Relaxed structures from a DFT study of Ag at the Σ11 (113)[1-10] symmetric tilt grain boundary in fcc Cu

They can include metastable forms and reference structures, such as a clean host or a free molecule. Learned potentials proposed many of the starting structures, and made any amorphous part.

A periodic cell (Cu176), relaxed in r2SCAN with the first 24 atoms held:
176
Lattice="5.0567 -8.3857 0 5.0567 8.3857 0 0 0 24.0057" pbc="T T T"
Cu 5.689 -6.271 0
Cu 1.896 -2.078 0
Cu 4.424 -2.078 0
Cu 6.953 -2.078 0
Cu 3.16 2.115 0
Cu 5.689 2.115 0
Cu 8.217 2.115 0
Cu 4.424 6.308 0
Cu 3.16 -3.997 1.195
Cu 5.689 -3.997 1.195
Cu 1.896 0.196 1.195
Cu 4.425 0.196 1.195
Cu 6.953 0.196 1.195
Cu 9.481 0.196 1.195
Cu 3.16 4.389 1.195
Cu 5.689 4.389 1.195
Cu 3.16 -3.997 22.811
Cu 5.689 -3.997 22.811
Cu 1.896 0.196 22.811
Cu 4.425 0.196 22.811
Cu 6.953 0.196 22.811
Cu 9.481 0.196 22.811
Cu 3.16 4.389 22.811
Cu 5.689 4.389 22.811
Cu 4.427 -5.915 2.203
Cu 3.163 -1.722 2.203
Cu 5.691 -1.722 2.203
Cu 8.22 -1.722 2.203
Cu 1.899 2.471 2.203
Cu 4.427 2.471 2.203
Cu 6.956 2.471 2.203
Cu 5.691 6.664 2.203
Cu 4.429 -3.625 3.327
Cu 6.958 -3.625 3.327
Cu 0.637 0.567 3.327
Cu 3.166 0.568 3.327
Cu 5.694 0.568 3.327
Cu 8.222 0.568 3.327
Cu 4.43 4.76 3.327
Cu 6.958 4.761 3.327
Cu 5.697 -5.537 4.374
Cu 1.905 -1.345 4.374
Cu 4.433 -1.345 4.374
Cu 6.962 -1.345 4.374
Cu 3.169 2.848 4.374
Cu 5.697 2.848 4.374
Cu 8.226 2.848 4.374
Cu 4.433 7.041 4.374
Cu 3.172 -3.247 5.473
Cu 5.7 -3.246 5.473
Cu 1.908 0.947 5.473
Cu 4.436 0.947 5.473
Cu 6.964 0.947 5.473
Cu 9.493 0.947 5.473
Cu 3.172 5.139 5.473
Cu 5.7 5.14 5.473
Cu 4.439 -5.155 6.531
Cu 6.968 -5.155 6.531
Cu 0.647 -0.962 6.531
Cu 3.175 -0.962 6.531
Cu 5.704 -0.962 6.531
Cu 8.232 -0.962 6.531
Cu 4.439 3.231 6.531
Cu 6.968 3.231 6.531
Cu 5.707 -7.056 7.63
Cu 1.914 -2.864 7.63
Cu 4.442 -2.863 7.63
Cu 6.971 -2.863 7.63
Cu 3.178 1.329 7.63
Cu 5.707 1.329 7.63
Cu 8.235 1.329 7.629
Cu 4.442 5.522 7.63
Cu 3.181 -4.776 8.676
Cu 5.709 -4.775 8.676
Cu 1.917 -0.583 8.677
Cu 4.445 -0.583 8.677
Cu 6.974 -0.582 8.676
Cu 9.502 -0.583 8.676
Cu 3.181 3.61 8.676
Cu 5.709 3.61 8.677
Cu 4.448 -6.679 9.8
Cu 3.184 -2.486 9.801
Cu 5.713 -2.485 9.8
Cu 8.241 -2.486 9.8
Cu 1.921 1.707 9.801
Cu 4.449 1.707 9.801
Cu 6.977 1.707 9.8
Cu 5.713 5.9 9.801
Cu 4.448 -4.403 10.809
Cu 6.977 -4.404 10.809
Cu 0.656 -0.211 10.809
Cu 3.185 -0.211 10.809
Cu 5.713 -0.211 10.809
Cu 8.241 -0.211 10.809
Cu 4.448 3.982 10.809
Cu 6.977 3.982 10.809
Cu 5.72 -6.323 12.004
Cu 1.928 -2.13 12.004
Cu 4.456 -2.13 12.004
Cu 6.985 -2.13 12.004
Cu 3.192 2.063 12.004
Cu 5.72 2.063 12.004
Cu 8.248 2.063 12.004
Cu 4.456 6.256 12.004
Cu 4.457 -4.403 13.198
Cu 6.986 -4.403 13.198
Cu 0.664 -0.211 13.198
Cu 3.192 -0.211 13.198
Cu 5.721 -0.21 13.198
Cu 8.248 -0.211 13.198
Cu 4.458 3.983 13.198
Cu 6.985 3.982 13.198
Cu 4.453 -6.679 14.207
Cu 3.19 -2.486 14.207
Cu 5.718 -2.485 14.207
Cu 8.247 -2.485 14.207
Cu 1.925 1.707 14.207
Cu 4.454 1.707 14.206
Cu 6.982 1.707 14.207
Cu 5.718 5.9 14.207
Cu 3.186 -4.775 15.33
Cu 5.715 -4.775 15.331
Cu 1.922 -0.582 15.33
Cu 4.45 -0.582 15.33
Cu 6.979 -0.582 15.331
Cu 9.507 -0.582 15.331
Cu 3.187 3.611 15.33
Cu 5.715 3.611 15.33
Cu 5.71 -7.056 16.377
Cu 1.918 -2.863 16.376
Cu 4.446 -2.863 16.377
Cu 6.975 -2.863 16.377
Cu 3.182 1.33 16.376
Cu 5.71 1.33 16.376
Cu 8.239 1.33 16.376
Cu 4.446 5.523 16.377
Cu 4.443 -5.154 17.477
Cu 6.971 -5.154 17.477
Cu 0.65 -0.962 17.476
Cu 3.178 -0.962 17.476
Cu 5.707 -0.961 17.477
Cu 8.235 -0.961 17.476
Cu 4.443 3.231 17.476
Cu 6.971 3.231 17.476
Cu 3.174 -3.246 18.533
Cu 5.703 -3.246 18.533
Cu 1.91 0.947 18.533
Cu 4.438 0.947 18.533
Cu 6.967 0.947 18.533
Cu 9.495 0.947 18.533
Cu 3.174 5.14 18.533
Cu 5.703 5.14 18.533
Cu 5.699 -5.537 19.633
Cu 1.906 -1.345 19.633
Cu 4.435 -1.344 19.633
Cu 6.963 -1.344 19.633
Cu 3.171 2.848 19.633
Cu 5.699 2.849 19.633
Cu 8.227 2.848 19.633
Cu 4.435 7.041 19.633
Cu 4.431 -3.625 20.679
Cu 6.959 -3.625 20.679
Cu 0.638 0.567 20.679
Cu 3.167 0.567 20.679
Cu 5.695 0.568 20.679
Cu 8.223 0.568 20.679
Cu 4.431 4.76 20.679
Cu 6.959 4.76 20.679
Cu 4.427 -5.915 21.803
Cu 3.163 -1.722 21.803
Cu 5.691 -1.722 21.803
Cu 8.22 -1.722 21.803
Cu 1.899 2.471 21.803
Cu 4.427 2.471 21.803
Cu 6.955 2.471 21.803
Cu 5.691 6.664 21.803

A slab (AgCu175), relaxed in r2SCAN with the first 24 atoms held:
176
Lattice="5.0567 -8.3857 0 5.0567 8.3857 0 0 0 35.59" pbc="T T F"
Cu 3.157 -3.975 16.061
Cu 5.686 -3.975 16.061
Cu 1.893 0.218 16.061
Cu 4.422 0.218 16.061
Cu 6.95 0.218 16.061
Cu 9.479 0.218 16.061
Cu 3.157 4.411 16.061
Cu 5.686 4.411 16.061
Cu 5.686 -6.247 17.254
Cu 1.893 -2.054 17.254
Cu 4.422 -2.054 17.254
Cu 6.95 -2.054 17.254
Cu 3.158 2.139 17.254
Cu 5.686 2.139 17.254
Cu 8.214 2.139 17.254
Cu 4.422 6.332 17.254
Cu 3.157 -3.977 18.452
Cu 5.686 -3.977 18.452
Cu 1.893 0.216 18.452
Cu 4.422 0.216 18.452
Cu 6.95 0.216 18.452
Cu 9.479 0.216 18.452
Cu 3.157 4.409 18.452
Cu 5.686 4.409 18.452
Cu 4.448 -4.37 6.507
Cu 6.977 -4.37 6.507
Cu 0.656 -0.177 6.508
Cu 3.184 -0.177 6.507
Cu 5.712 -0.177 6.507
Cu 8.241 -0.177 6.508
Cu 4.448 4.015 6.508
Cu 6.977 4.016 6.508
Cu 4.448 -6.657 7.432
Cu 3.184 -2.464 7.432
Cu 5.712 -2.464 7.432
Cu 8.241 -2.464 7.432
Cu 1.92 1.729 7.432
Cu 4.448 1.728 7.432
Cu 6.977 1.729 7.432
Cu 5.712 5.921 7.432
Cu 3.182 -4.776 8.56
Cu 5.71 -4.776 8.56
Cu 1.918 -0.583 8.56
Cu 4.446 -0.583 8.56
Cu 6.974 -0.583 8.56
Cu 9.503 -0.583 8.56
Cu 3.182 3.609 8.56
Cu 5.71 3.609 8.56
Cu 5.708 -7.044 9.624
Cu 1.915 -2.851 9.624
Cu 4.443 -2.851 9.624
Cu 6.972 -2.851 9.624
Cu 3.179 1.342 9.624
Cu 5.707 1.341 9.624
Cu 8.236 1.342 9.624
Cu 4.443 5.534 9.624
Cu 4.44 -5.134 10.71
Cu 6.968 -5.134 10.71
Cu 0.647 -0.942 10.71
Cu 3.175 -0.942 10.71
Cu 5.704 -0.942 10.71
Cu 8.232 -0.942 10.71
Cu 4.44 3.251 10.71
Cu 6.968 3.251 10.71
Cu 3.17 -3.225 11.782
Cu 5.699 -3.225 11.782
Cu 1.906 0.968 11.782
Cu 4.434 0.968 11.782
Cu 6.963 0.968 11.782
Cu 9.491 0.968 11.782
Cu 3.17 5.161 11.782
Cu 5.699 5.161 11.782
Cu 5.695 -5.515 12.871
Cu 1.902 -1.322 12.871
Cu 4.431 -1.322 12.871
Cu 6.959 -1.322 12.871
Cu 3.167 2.871 12.871
Cu 5.695 2.871 12.871
Cu 8.223 2.871 12.871
Cu 4.431 7.063 12.871
Cu 4.427 -3.605 13.928
Cu 6.955 -3.605 13.928
Cu 0.634 0.588 13.928
Cu 3.163 0.588 13.928
Cu 5.691 0.588 13.928
Cu 8.22 0.588 13.928
Cu 4.427 4.781 13.928
Cu 6.955 4.781 13.928
Cu 4.425 -5.893 15.046
Cu 3.161 -1.7 15.046
Cu 5.689 -1.7 15.046
Cu 8.218 -1.7 15.046
Cu 1.897 2.493 15.046
Cu 4.425 2.493 15.046
Cu 6.954 2.493 15.046
Cu 5.689 6.686 15.046
Cu 4.425 -5.895 19.46
Cu 3.161 -1.702 19.461
Cu 5.689 -1.702 19.46
Cu 8.218 -1.701 19.461
Cu 1.897 2.491 19.461
Cu 4.425 2.491 19.461
Cu 6.954 2.491 19.461
Cu 5.689 6.684 19.462
Cu 4.429 -3.606 20.586
Cu 6.957 -3.606 20.586
Cu 0.637 0.587 20.589
Cu 3.164 0.587 20.588
Cu 5.693 0.587 20.587
Cu 8.223 0.587 20.587
Cu 4.429 4.78 20.587
Cu 6.957 4.78 20.587
Cu 5.696 -5.517 21.633
Cu 1.904 -1.324 21.635
Cu 4.432 -1.325 21.633
Cu 6.961 -1.325 21.633
Cu 3.167 2.868 21.634
Cu 5.696 2.868 21.634
Cu 8.226 2.868 21.634
Cu 4.432 7.062 21.635
Cu 3.172 -3.227 22.733
Cu 5.7 -3.226 22.733
Cu 1.905 0.968 22.738
Cu 4.434 0.966 22.733
Cu 6.965 0.966 22.733
Cu 9.493 0.968 22.738
Cu 3.17 5.159 22.733
Cu 5.7 5.159 22.734
Cu 4.442 -5.134 23.798
Cu 6.966 -5.134 23.798
Cu 0.647 -0.94 23.799
Cu 3.176 -0.941 23.797
Cu 5.704 -0.943 23.795
Cu 8.232 -0.941 23.797
Cu 4.438 3.251 23.795
Cu 6.971 3.251 23.795
Cu 5.709 -7.039 24.9
Cu 4.446 -2.85 24.886
Cu 1.918 -2.85 24.883
Cu 6.972 -2.85 24.886
Cu 3.177 1.345 24.89
Cu 5.709 1.341 24.879
Cu 8.241 1.345 24.89
Cu 4.443 5.536 24.883
Cu 3.188 -4.762 25.962
Cu 5.713 -4.764 25.97
Cu 1.924 -0.565 25.959
Cu 4.45 -0.57 25.961
Cu 6.975 -0.57 25.961
Cu 9.501 -0.565 25.959
Cu 3.181 3.623 25.962
Cu 5.713 3.623 25.952
Cu 3.188 -2.489 27.031
Cu 5.716 -2.496 27.036
Cu 8.243 -2.49 27.032
Cu 4.454 1.698 27.02
Cu 6.979 1.698 27.021
Cu 5.716 5.891 27.023
Cu 4.456 -6.681 27.061
Cu 1.92 1.705 27.061
Cu 0.661 -0.223 28.123
Cu 4.461 4.019 28.145
Cu 6.976 4.018 28.144
Cu 4.442 -4.374 28.157
Cu 6.995 -4.374 28.156
Cu 3.189 -0.181 28.161
Cu 5.718 -0.18 28.159
Cu 8.245 -0.181 28.162
Cu 1.928 -2.094 29.087
Cu 4.455 -2.087 29.087
Cu 6.98 -2.087 29.087
Cu 3.263 2.109 29.093
Cu 5.719 2.112 29.077
Cu 8.176 2.109 29.094
Cu 4.45 6.292 29.087
Ag 5.721 -6.34 29.41

A slab (AgCu176), relaxed in r2SCAN with the first 24 atoms held:
177
Lattice="5.0567 -8.3857 0 5.0567 8.3857 0 0 0 35.59" pbc="T T F"
Cu 3.157 -3.975 16.061
Cu 5.686 -3.975 16.061
Cu 1.893 0.218 16.061
Cu 4.422 0.218 16.061
Cu 6.95 0.218 16.061
Cu 9.479 0.218 16.061
Cu 3.157 4.411 16.061
Cu 5.686 4.411 16.061
Cu 5.686 -6.247 17.254
Cu 1.893 -2.054 17.254
Cu 4.422 -2.054 17.254
Cu 6.95 -2.054 17.254
Cu 3.158 2.139 17.254
Cu 5.686 2.139 17.254
Cu 8.214 2.139 17.254
Cu 4.422 6.332 17.254
Cu 3.157 -3.977 18.452
Cu 5.686 -3.977 18.452
Cu 1.893 0.216 18.452
Cu 4.422 0.216 18.452
Cu 6.95 0.216 18.452
Cu 9.479 0.216 18.452
Cu 3.157 4.409 18.452
Cu 5.686 4.409 18.452
Ag 3.187 2.073 5.232
Cu 4.448 -4.373 6.507
Cu 6.971 -4.367 6.479
Cu 0.662 -0.178 6.484
Cu 3.185 -0.213 6.491
Cu 5.708 -0.177 6.485
Cu 8.241 -0.184 6.498
Cu 4.456 4.019 6.479
Cu 6.979 4.013 6.507
Cu 4.439 -6.661 7.431
Cu 3.186 -2.473 7.44
Cu 5.715 -2.466 7.428
Cu 8.242 -2.466 7.433
Cu 6.987 1.725 7.431
Cu 5.713 5.92 7.427
Cu 1.892 1.716 7.453
Cu 4.477 1.716 7.454
Cu 9.509 -0.579 8.55
Cu 3.183 -4.779 8.563
Cu 5.711 -4.768 8.563
Cu 1.919 -0.592 8.565
Cu 4.446 -0.592 8.566
Cu 6.97 -0.579 8.55
Cu 3.183 3.622 8.576
Cu 5.711 3.617 8.563
Cu 5.71 -7.042 9.619
Cu 1.916 -2.853 9.63
Cu 4.443 -2.853 9.63
Cu 6.97 -2.847 9.62
Cu 3.18 1.34 9.622
Cu 5.706 1.343 9.62
Cu 8.236 1.34 9.627
Cu 4.446 5.539 9.62
Cu 4.438 -5.135 10.716
Cu 6.966 -5.135 10.715
Cu 0.645 -0.941 10.712
Cu 3.176 -0.943 10.717
Cu 5.706 -0.941 10.713
Cu 8.233 -0.941 10.702
Cu 4.442 3.251 10.715
Cu 6.97 3.25 10.716
Cu 3.171 -3.226 11.786
Cu 5.701 -3.225 11.781
Cu 1.907 0.968 11.781
Cu 4.434 0.968 11.782
Cu 6.962 0.967 11.779
Cu 9.494 0.967 11.779
Cu 3.171 5.162 11.778
Cu 5.698 5.161 11.781
Cu 5.694 -5.516 12.875
Cu 1.901 -1.323 12.872
Cu 4.432 -1.323 12.873
Cu 6.961 -1.323 12.871
Cu 3.167 2.87 12.869
Cu 5.697 2.87 12.875
Cu 8.224 2.869 12.877
Cu 4.429 7.063 12.87
Cu 4.428 -3.605 13.928
Cu 6.957 -3.605 13.927
Cu 0.635 0.587 13.927
Cu 3.163 0.587 13.928
Cu 5.691 0.587 13.928
Cu 8.22 0.588 13.926
Cu 4.426 4.78 13.927
Cu 6.954 4.781 13.928
Cu 4.426 -5.893 15.049
Cu 3.161 -1.7 15.046
Cu 5.69 -1.7 15.046
Cu 8.218 -1.7 15.046
Cu 1.897 2.492 15.045
Cu 4.425 2.493 15.045
Cu 6.954 2.493 15.049
Cu 5.689 6.685 15.046
Cu 4.426 -5.894 19.461
Cu 3.161 -1.701 19.461
Cu 5.689 -1.701 19.461
Cu 8.218 -1.702 19.461
Cu 1.898 2.491 19.461
Cu 4.426 2.491 19.46
Cu 6.954 2.492 19.461
Cu 5.69 6.684 19.461
Cu 4.43 -3.605 20.587
Cu 6.958 -3.605 20.587
Cu 0.637 0.588 20.587
Cu 3.166 0.588 20.587
Cu 5.694 0.588 20.587
Cu 8.223 0.588 20.587
Cu 4.43 4.781 20.587
Cu 6.958 4.781 20.587
Cu 5.698 -5.517 21.634
Cu 1.905 -1.324 21.634
Cu 4.433 -1.324 21.634
Cu 6.961 -1.324 21.634
Cu 3.169 2.869 21.634
Cu 5.697 2.869 21.634
Cu 8.226 2.869 21.633
Cu 4.433 7.062 21.634
Cu 3.172 -3.226 22.734
Cu 5.7 -3.226 22.734
Cu 1.908 0.967 22.734
Cu 4.437 0.967 22.734
Cu 6.965 0.967 22.734
Cu 9.493 0.967 22.734
Cu 3.172 5.16 22.734
Cu 5.7 5.16 22.734
Cu 4.441 -5.134 23.796
Cu 6.97 -5.134 23.797
Cu 0.649 -0.941 23.797
Cu 3.177 -0.941 23.797
Cu 5.705 -0.941 23.797
Cu 8.234 -0.941 23.796
Cu 4.441 3.252 23.797
Cu 6.969 3.252 23.796
Cu 5.71 -7.042 24.886
Cu 1.917 -2.849 24.886
Cu 4.446 -2.849 24.886
Cu 6.974 -2.849 24.886
Cu 3.182 1.344 24.886
Cu 5.71 1.344 24.886
Cu 8.238 1.344 24.886
Cu 4.446 5.537 24.886
Cu 3.185 -4.761 25.96
Cu 5.714 -4.761 25.961
Cu 1.922 -0.568 25.962
Cu 4.45 -0.568 25.961
Cu 6.978 -0.568 25.961
Cu 9.507 -0.568 25.961
Cu 3.185 3.625 25.962
Cu 5.714 3.625 25.961
Cu 4.452 -6.685 27.032
Cu 3.189 -2.492 27.032
Cu 5.717 -2.492 27.033
Cu 8.245 -2.492 27.032
Cu 1.924 1.701 27.032
Cu 4.453 1.701 27.032
Cu 6.981 1.701 27.032
Cu 5.717 5.893 27.032
Cu 4.455 -4.374 28.155
Cu 6.983 -4.373 28.156
Cu 0.662 -0.181 28.155
Cu 3.191 -0.181 28.156
Cu 5.72 -0.181 28.155
Cu 8.248 -0.181 28.155
Cu 4.455 4.012 28.156
Cu 6.983 4.012 28.155
Cu 5.719 -6.279 29.083
Cu 1.927 -2.086 29.083
Cu 4.455 -2.086 29.084
Cu 6.983 -2.085 29.084
Cu 3.191 2.108 29.083
Cu 5.718 2.107 29.083
Cu 8.247 2.107 29.083
Cu 4.455 6.3 29.083

A slab (AgCu175), relaxed in r2SCAN with the first 24 atoms held:
176
Lattice="5.0567 -8.3857 0 5.0567 8.3857 0 0 0 35.59" pbc="T T F"
Cu 3.157 -3.975 16.061
Cu 5.686 -3.975 16.061
Cu 1.893 0.218 16.061
Cu 4.422 0.218 16.061
Cu 6.95 0.218 16.061
Cu 9.479 0.218 16.061
Cu 3.157 4.411 16.061
Cu 5.686 4.411 16.061
Cu 5.686 -6.247 17.254
Cu 1.893 -2.054 17.254
Cu 4.422 -2.054 17.254
Cu 6.95 -2.054 17.254
Cu 3.158 2.139 17.254
Cu 5.686 2.139 17.254
Cu 8.214 2.139 17.254
Cu 4.422 6.332 17.254
Cu 3.157 -3.977 18.452
Cu 5.686 -3.977 18.452
Cu 1.893 0.216 18.452
Cu 4.422 0.216 18.452
Cu 6.95 0.216 18.452
Cu 9.479 0.216 18.452
Cu 3.157 4.409 18.452
Cu 5.686 4.409 18.452
Cu 4.449 -4.371 6.507
Cu 6.977 -4.371 6.507
Cu 0.656 -0.178 6.507
Cu 3.184 -0.178 6.507
Cu 5.713 -0.178 6.507
Cu 8.241 -0.178 6.507
Cu 4.448 4.015 6.507
Cu 6.977 4.015 6.507
Cu 4.449 -6.658 7.431
Cu 3.184 -2.465 7.431
Cu 5.713 -2.465 7.431
Cu 8.241 -2.465 7.431
Cu 1.92 1.728 7.431
Cu 4.449 1.728 7.431
Cu 6.977 1.728 7.431
Cu 5.713 5.921 7.431
Cu 3.182 -4.777 8.559
Cu 5.711 -4.777 8.559
Cu 1.918 -0.584 8.559
Cu 4.446 -0.584 8.56
Cu 6.975 -0.584 8.559
Cu 9.503 -0.584 8.559
Cu 3.182 3.609 8.559
Cu 5.711 3.609 8.559
Cu 5.708 -7.045 9.624
Cu 1.915 -2.852 9.624
Cu 4.444 -2.852 9.624
Cu 6.972 -2.852 9.624
Cu 3.179 1.341 9.624
Cu 5.708 1.341 9.624
Cu 8.236 1.341 9.624
Cu 4.444 5.534 9.624
Cu 4.44 -5.135 10.709
Cu 6.968 -5.135 10.709
Cu 0.647 -0.942 10.709
Cu 3.176 -0.942 10.71
Cu 5.704 -0.942 10.709
Cu 8.232 -0.942 10.709
Cu 4.44 3.251 10.709
Cu 6.968 3.251 10.709
Cu 3.171 -3.225 11.782
Cu 5.699 -3.225 11.782
Cu 1.906 0.968 11.782
Cu 4.435 0.968 11.782
Cu 6.963 0.968 11.782
Cu 9.491 0.968 11.782
Cu 3.17 5.16 11.782
Cu 5.699 5.161 11.782
Cu 5.695 -5.515 12.87
Cu 1.903 -1.323 12.87
Cu 4.431 -1.323 12.87
Cu 6.959 -1.323 12.87
Cu 3.167 2.87 12.87
Cu 5.695 2.87 12.87
Cu 8.223 2.87 12.87
Cu 4.431 7.063 12.87
Cu 4.427 -3.605 13.928
Cu 6.955 -3.605 13.928
Cu 0.634 0.588 13.928
Cu 3.163 0.588 13.928
Cu 5.691 0.588 13.928
Cu 8.22 0.588 13.928
Cu 4.427 4.781 13.928
Cu 6.955 4.781 13.928
Cu 4.425 -5.893 15.046
Cu 3.161 -1.7 15.046
Cu 5.689 -1.7 15.046
Cu 8.218 -1.7 15.046
Cu 1.897 2.493 15.046
Cu 4.425 2.493 15.046
Cu 6.954 2.493 15.046
Cu 5.689 6.686 15.046
Cu 4.426 -5.894 19.461
Cu 3.161 -1.702 19.461
Cu 5.689 -1.702 19.46
Cu 8.218 -1.702 19.46
Cu 1.897 2.491 19.462
Cu 4.425 2.491 19.462
Cu 6.954 2.491 19.461
Cu 5.69 6.684 19.461
Cu 4.43 -3.606 20.587
Cu 6.958 -3.605 20.587
Cu 0.637 0.588 20.588
Cu 3.165 0.588 20.589
Cu 5.693 0.588 20.587
Cu 8.223 0.588 20.587
Cu 4.429 4.78 20.587
Cu 6.958 4.779 20.588
Cu 5.698 -5.515 21.637
Cu 1.904 -1.324 21.633
Cu 4.433 -1.324 21.632
Cu 6.961 -1.324 21.631
Cu 3.167 2.87 21.637
Cu 5.695 2.868 21.634
Cu 8.227 2.868 21.634
Cu 4.432 7.061 21.632
Cu 3.174 -3.227 22.733
Cu 5.702 -3.225 22.735
Cu 1.908 0.97 22.738
Cu 4.435 0.968 22.736
Cu 6.965 0.966 22.732
Cu 9.495 0.967 22.735
Cu 3.17 5.161 22.735
Cu 5.698 5.159 22.733
Cu 4.444 -5.134 23.798
Cu 6.969 -5.128 23.809
Cu 0.647 -0.941 23.792
Cu 3.178 -0.941 23.792
Cu 5.707 -0.942 23.794
Cu 8.232 -0.942 23.794
Cu 6.969 3.25 23.792
Cu 4.437 3.253 23.8
Cu 5.714 -7.036 24.894
Cu 1.917 -2.853 24.879
Cu 4.451 -2.851 24.888
Cu 6.974 -2.847 24.899
Cu 3.177 1.35 24.895
Cu 5.709 1.342 24.883
Cu 8.239 1.342 24.883
Cu 4.44 5.535 24.889
Cu 1.921 -0.577 25.947
Cu 4.447 -0.569 25.949
Cu 9.509 -0.568 25.949
Cu 3.186 -4.766 25.95
Cu 5.717 -4.755 25.981
Cu 6.978 -0.564 25.963
Cu 3.181 3.63 25.983
Cu 5.712 3.619 25.95
Cu 4.458 -6.682 27.031
Cu 3.189 -2.509 27.028
Cu 5.713 -2.468 27.047
Cu 8.247 -2.47 27.048
Cu 4.446 1.703 27.031
Cu 6.98 1.707 27.027
Cu 5.715 5.876 27.028
Cu 1.923 1.684 27.064
Cu 0.669 -0.239 28.132
Cu 3.182 -0.238 28.131
Cu 5.688 -0.149 28.141
Cu 8.277 -0.149 28.142
Cu 6.982 3.993 28.149
Cu 4.398 -4.405 28.164
Cu 4.509 3.979 28.165
Ag 6.982 -4.335 28.477
Cu 5.654 -6.429 29.136
Cu 1.926 -2.129 29.091
Cu 4.468 -2.107 29.093
Cu 6.983 -1.896 29.145
Cu 3.253 1.958 29.137
Cu 5.74 2.09 29.106
Cu 8.225 2.091 29.106
Cu 4.44 6.277 29.093
